Relaxed surfaces of Y2Ni2O7 (Fd-3m)

Miller indices refer to the conventional cell with roughly a = 9.7 Å. A slab's termination, or an adsorbate's site, needn't be the most stable one. Unless it was free, the lattice is the bulk crystal's, which may come from another functional.

A (110) slab (12 Ni, 42 O and 12 Y atoms), relaxed in r2SCAN:
66
Lattice="6.9348 0 0 0 9.8073 0 0 0 25.7023" pbc="T T F"
Y 5.201 6.492 7.735
O 4.539 4.013 7.796
O 5.864 4.013 7.796
O 0.38 5.989 7.925
O 3.087 5.989 7.925
Ni 1.734 6.967 8.317
O 5.201 8.399 8.897
O 1.734 1.204 9.229
O 1.734 4.141 9.331
O 5.201 1.546 9.448
O 1.734 8.288 9.419
Ni 0.024 4.892 9.46
Ni 3.443 4.892 9.46
Y 3.511 0.126 9.552
Y 6.891 0.126 9.552
O 5.201 5.634 9.633
O 3.776 3.691 10.815
O 6.627 3.691 10.815
O 0.356 6.226 10.821
O 3.112 6.226 10.821
Y 1.734 2.546 10.98
Ni 5.201 2.453 11.131
Y 5.201 7.428 11.085
Ni 1.734 7.45 11.177
O 0.274 8.655 11.446
O 3.193 8.655 11.446
O 3.76 1.293 11.472
O 6.642 1.293 11.472
Ni 3.47 0.066 12.851
Ni 6.933 0.066 12.851
O 1.734 0.8 12.851
O 5.201 3.285 12.851
O 1.734 3.681 12.851
Y 3.468 4.933 12.851
Y 6.934 4.933 12.851
O 5.201 6.241 12.851
O 1.734 6.642 12.851
O 5.201 9.126 12.851
O 3.76 1.293 14.23
O 6.642 1.293 14.23
O 0.274 8.655 14.257
O 3.193 8.655 14.257
Ni 1.734 7.45 14.525
Ni 5.201 2.453 14.571
Y 5.201 7.428 14.617
Y 1.734 2.546 14.722
O 3.776 3.691 14.887
O 6.627 3.691 14.887
O 0.356 6.226 14.881
O 3.112 6.226 14.881
O 5.201 5.634 16.069
Y 3.511 0.126 16.151
Y 6.891 0.126 16.151
Ni 0.024 4.892 16.242
Ni 3.443 4.892 16.242
O 5.201 1.546 16.254
O 1.734 8.288 16.283
O 1.734 4.141 16.371
O 1.734 1.204 16.473
O 5.201 8.399 16.805
Ni 1.734 6.967 17.386
O 0.38 5.989 17.778
O 3.087 5.989 17.778
O 4.539 4.013 17.907
O 5.864 4.013 17.907
Y 5.201 6.492 17.967

A (110) slab (12 Ni, 42 O and 12 Y atoms), relaxed in r2SCAN:
66
Lattice="6.9348 0 0 0 9.8073 0 0 0 26.3501" pbc="T T F"
O 0.289 6.256 7.736
O 3.178 6.256 7.736
Y 5.201 7.525 8.019
Ni 1.734 7.33 8.26
O 0.365 8.568 8.49
O 3.102 8.568 8.49
O 1.734 3.622 9.502
Y 0 4.836 9.571
Y 3.467 4.836 9.571
O 5.201 6.211 9.63
O 5.201 3.342 9.684
O 5.201 9.074 9.691
O 1.734 6.51 9.828
O 1.734 0.572 9.883
Ni 0.075 9.672 9.874
Ni 3.392 9.672 9.874
O 3.778 1.263 11.101
O 6.625 1.263 11.101
O 0.307 8.531 11.232
O 3.16 8.531 11.232
Y 1.734 2.474 11.305
Ni 5.201 2.535 11.412
Ni 1.734 7.302 11.508
Y 5.201 7.285 11.472
O 3.778 3.706 11.745
O 6.624 3.706 11.745
O 0.337 6.096 11.774
O 3.131 6.096 11.774
Y 3.518 0.161 13.175
Y 6.884 0.161 13.175
O 1.734 1.306 13.175
O 5.201 1.75 13.175
O 1.734 4.119 13.175
Ni 0.015 4.883 13.175
Ni 3.452 4.883 13.175
O 5.201 5.651 13.175
O 1.734 8.083 13.175
O 5.201 8.603 13.175
O 3.778 3.706 14.605
O 6.624 3.706 14.605
O 0.337 6.096 14.577
O 3.131 6.096 14.577
Ni 1.734 7.302 14.842
Ni 5.201 2.535 14.938
Y 5.201 7.285 14.878
Y 1.734 2.474 15.045
O 0.307 8.531 15.118
O 3.16 8.531 15.118
O 3.778 1.263 15.249
O 6.625 1.263 15.249
O 1.734 0.572 16.467
O 1.734 6.51 16.522
Ni 0.075 9.672 16.476
Ni 3.392 9.672 16.476
O 5.201 3.342 16.666
O 5.201 6.211 16.72
O 5.201 9.074 16.659
O 1.734 3.622 16.848
Y 0 4.836 16.779
Y 3.467 4.836 16.779
O 0.365 8.568 17.86
O 3.102 8.568 17.86
Ni 1.734 7.33 18.091
Y 5.201 7.525 18.332
O 0.289 6.256 18.614
O 3.178 6.256 18.614

A (111) slab (8 Ni, 28 O and 8 Y atoms), relaxed in r2SCAN with the first 19 atoms held:
44
Lattice="6.9348 0 0 -3.4674 6.0057 0 0 0 25.209" pbc="T T F"
O 0.324 2.189 11.01
O 3.143 2.189 11.01
O 1.734 4.631 11.01
Ni 1.734 1.001 11.453
Y 5.201 1.001 11.453
Ni 0 4.004 11.453
Ni 3.467 4.004 11.453
O -1.734 3.377 11.897
O -3.143 5.819 11.897
O -0.324 5.819 11.897
O 1.734 1.375 13.312
O 0.324 3.817 13.312
O 3.143 3.817 13.312
O 5.201 1.001 13.577
Y 0 0 14.285
Y 3.467 0 14.285
Y -1.734 3.003 14.285
Ni 1.734 3.003 14.285
O -1.734 5.005 14.992
O 1.734 3.003 7.751
O -1.734 3.366 7.805
O -3.153 5.824 7.805
O -0.314 5.824 7.805
Y 0.037 2.023 8.58
Y 3.431 2.023 8.58
Y 1.734 4.962 8.58
Ni -1.734 5.005 8.703
O 5.201 1.001 9.317
O 1.734 0.655 9.65
O -0.299 4.177 9.65
O 3.767 4.177 9.65
O 0.31 2.181 15.194
O 3.158 2.181 15.194
O 1.734 4.647 15.194
O 3.761 0.17 16.773
O 6.641 0.17 16.773
O 5.201 2.664 16.773
Ni 0.07 2.042 16.99
Ni 3.397 2.042 16.99
Ni 1.734 4.924 16.99
Y -1.734 5.005 17.18
O 1.734 1.417 17.465
O 0.361 3.796 17.465
O 3.107 3.796 17.465

A (331) slab (20 Ni, 70 O and 20 Y atoms), relaxed in r2SCAN with the first 44 atoms held:
110
Lattice="6.9348 0 0 3.4674 15.1141 0 0 0 27.3225" pbc="T T F"
O 1.734 4.375 11.482
O 5.201 3.929 11.587
O 3.143 9.471 11.73
O 7.259 9.471 11.73
O 1.734 1.543 12.15
Ni 3.467 0.795 12.326
Ni 6.935 0.795 12.326
Y 5.201 8.353 12.326
Ni 8.669 8.353 12.326
O 5.201 0.048 12.502
O 3.143 7.234 12.923
O 7.259 7.234 12.923
O 5.201 12.776 13.065
O 8.669 12.33 13.17
O 3.791 2.312 13.417
O 6.611 2.312 13.417
Y 1.734 3.58 13.451
Ni 5.201 3.58 13.451
O 3.791 4.847 13.485
O 6.611 4.847 13.485
Y 3.467 11.137 13.451
Y 6.935 11.137 13.451
O 5.201 9.944 13.732
O 8.669 9.498 13.837
O 3.791 15.04 13.98
O 6.611 15.04 13.98
O 5.201 7.111 14.4
Ni 3.467 6.364 14.576
Ni 6.935 6.364 14.576
Ni 5.201 13.921 14.576
Y 8.669 13.921 14.576
O 1.734 5.617 14.752
O 3.791 12.802 15.173
O 6.611 12.802 15.173
O 5.201 3.23 15.315
O 1.734 2.784 15.42
Y 3.467 1.591 15.701
Y 6.935 1.591 15.701
O 3.143 7.88 15.667
O 7.259 7.88 15.667
Y 5.201 9.148 15.701
Ni 8.669 9.148 15.701
O 3.143 10.416 15.735
O 7.259 10.416 15.735
O 5.201 5.401 7.701
O 1.734 4.425 7.888
Ni 3.464 4.936 8.117
Ni 6.938 4.936 8.117
O 1.734 1.192 8.487
O 5.201 1.563 8.656
Y 5.201 7.738 8.84
O 3.178 6.543 8.853
O 7.224 6.543 8.853
O 3.11 8.91 9.038
O 7.292 8.91 9.038
Y 0.006 0.016 9.087
Y 3.461 0.016 9.087
Ni 8.669 7.713 9.118
O 8.669 13.856 9.059
O 5.201 13.57 9.36
O 3.769 3.872 9.525
O 6.634 3.872 9.525
Y 1.734 2.769 9.903
O 8.669 10.991 9.968
Ni 5.201 2.708 10.096
O 5.201 9.664 10.125
Ni 3.408 10.308 10.163
Ni 6.995 10.308 10.163
O 3.755 1.675 10.69
O 6.647 1.675 10.69
O 5.201 6.839 10.758
O 1.734 7.196 10.867
O 3.778 11.865 11.14
O 6.624 11.865 11.14
Y 8.669 13.058 11.055
Ni 5.201 13.167 11.176
Y 3.507 5.541 11.273
Y 6.896 5.541 11.273
O 3.77 14.388 11.255
O 6.632 14.388 11.255
O 5.201 15.092 15.994
O 5.201 0.319 16.1
O 3.765 5.55 16.2
O 6.637 5.55 16.2
O 8.669 12.665 16.642
Ni 5.201 4.427 16.783
Ni 3.465 11.929 16.826
Ni 6.937 11.929 16.826
Y 1.734 4.421 16.905
O 5.201 11.191 16.983
O 3.772 3.37 17.297
O 6.63 3.37 17.297
O 8.669 8.724 17.48
O 5.201 8.481 17.747
Ni 5.201 14.652 17.711
O 0.309 0.655 17.926
O 3.159 0.655 17.926
O 3.825 13.401 17.889
O 6.577 13.401 17.889
Y 3.471 7.125 18.039
Y 6.931 7.125 18.039
Y 8.669 14.49 17.985
O 5.201 5.658 18.25
O 1.734 5.949 18.396
O 3.105 11.056 18.419
O 7.298 11.056 18.419
Ni 8.669 9.873 18.823
Y 5.201 10.157 19
O 3.166 8.933 19.55
O 7.236 8.933 19.55

A (211) slab (24 Ni, 84 O and 24 Y atoms), relaxed in r2SCAN:
132
Lattice="6.9348 0 0 0 16.9868 0 0 0 27.3115" pbc="T T F"
O 0.281 5.616 7.493
O 3.005 5.933 7.6
O 1.714 3.34 7.804
O 2.914 2.75 7.999
Y 4.073 0.467 8.136
O 4.748 7.637 8.286
O 2.294 16.373 8.337
Y 5.263 5.403 8.441
O 1.743 12.184 8.417
Ni 1.645 5.082 8.515
Ni 3.031 7.476 8.53
O 5.194 12.362 8.468
Y 1.757 14.265 8.789
O 5.148 3.11 9.103
Ni 5.186 14.049 9.078
O 5.177 15.88 9.118
O 3.043 9.075 9.42
O 0.315 9.115 9.479
Y 0.048 11.362 9.552
Y 3.409 11.4 9.585
O 0.257 4.576 9.663
O 3.072 4.631 9.669
O 6.494 0.991 9.814
Ni 3.422 2.877 9.85
O 3.592 13.766 9.83
O 6.808 13.829 9.793
Ni 6.804 2.802 9.882
O 1.916 6.881 9.872
O 3.738 1.02 10.084
O 1.653 2.384 10.39
Y 5.324 8.472 10.423
Y 1.587 0.089 10.475
O 5.209 6.273 10.484
O 5.177 10.622 10.575
Ni 1.692 8.635 10.658
Ni 5.2 16.956 10.742
O 1.715 10.438 11.029
O 1.723 14.702 11.074
O 3.793 15.995 11.504
O 6.608 16.031 11.471
O 3.77 3.299 11.608
O 6.555 3.258 11.619
Y 3.446 5.775 11.639
Ni 0.013 14.18 11.647
Y 6.815 5.649 11.746
Ni 3.429 14.169 11.668
O 0.339 7.988 11.813
O 3.131 8.072 11.822
O 0.321 12.319 11.797
O 3.111 12.308 11.818
O 5.188 13.664 12.199
O 5.204 0.966 12.359
O 1.703 0.689 12.563
O 1.711 5.006 12.643
Y 5.198 11.237 12.614
Ni 1.712 11.336 12.632
Y 1.745 2.846 12.727
Ni 5.158 2.83 12.741
O 5.2 8.894 12.985
O 5.151 4.704 13.06
O 0.308 10.339 13.444
O 3.127 10.354 13.433
O 0.278 14.615 13.424
O 3.151 14.579 13.441
Y 3.451 16.964 13.616
Y 6.918 0.023 13.696
Ni 3.458 8.504 13.65
Ni 6.926 8.483 13.661
O 3.746 2.371 13.887
O 6.618 2.408 13.87
O 3.775 6.648 13.867
O 6.594 6.633 13.878
O 1.733 8.093 14.326
O 1.683 12.282 14.252
Y 5.213 14.14 14.584
Ni 1.69 14.156 14.571
Y 1.73 5.75 14.697
Ni 5.179 5.65 14.679
O 5.178 11.981 14.668
O 5.17 16.298 14.749
O 1.737 16.02 14.953
O 1.721 3.322 15.112
O 3.788 4.668 15.514
O 6.578 4.678 15.494
O 6.599 8.915 15.49
O 3.807 8.999 15.498
Ni 6.897 2.818 15.643
Y 3.347 11.337 15.565
Ni 3.48 2.807 15.664
Y 6.913 11.212 15.673
O 0.303 13.688 15.703
O 3.088 13.729 15.693
O 0.326 0.992 15.808
O 3.141 0.956 15.841
O 5.19 2.285 16.237
O 5.183 6.549 16.282
Ni 1.732 0.031 16.57
O 1.709 6.365 16.736
Ni 5.16 8.351 16.654
O 1.742 10.714 16.828
Y 5.054 16.898 16.836
Y 1.857 8.514 16.888
O 5.121 14.602 16.921
O 0.27 15.967 17.227
O 5.383 10.106 17.44
Ni 3.336 14.185 17.43
O 0.125 3.221 17.481
O 3.34 3.158 17.519
Ni 6.89 14.11 17.462
O 3.026 15.995 17.498
O 3.724 12.411 17.648
O 6.539 12.356 17.643
Y 6.876 5.587 17.727
Y 3.515 5.625 17.76
O 3.783 7.872 17.833
O 6.511 7.911 17.892
O 1.709 1.107 18.194
Ni 1.718 2.938 18.234
O 1.681 13.876 18.208
Y 5.224 2.722 18.522
O 1.727 4.625 18.844
Ni 6.499 9.511 18.781
Ni 5.113 11.905 18.797
O 5.21 4.803 18.894
Y 1.796 11.584 18.87
O 5.761 0.614 18.974
O 1.281 9.35 19.026
Y 0.606 16.519 19.175
O 6.381 14.237 19.312
O 5.181 13.647 19.507
O 6.472 11.053 19.711
O 3.749 11.371 19.818
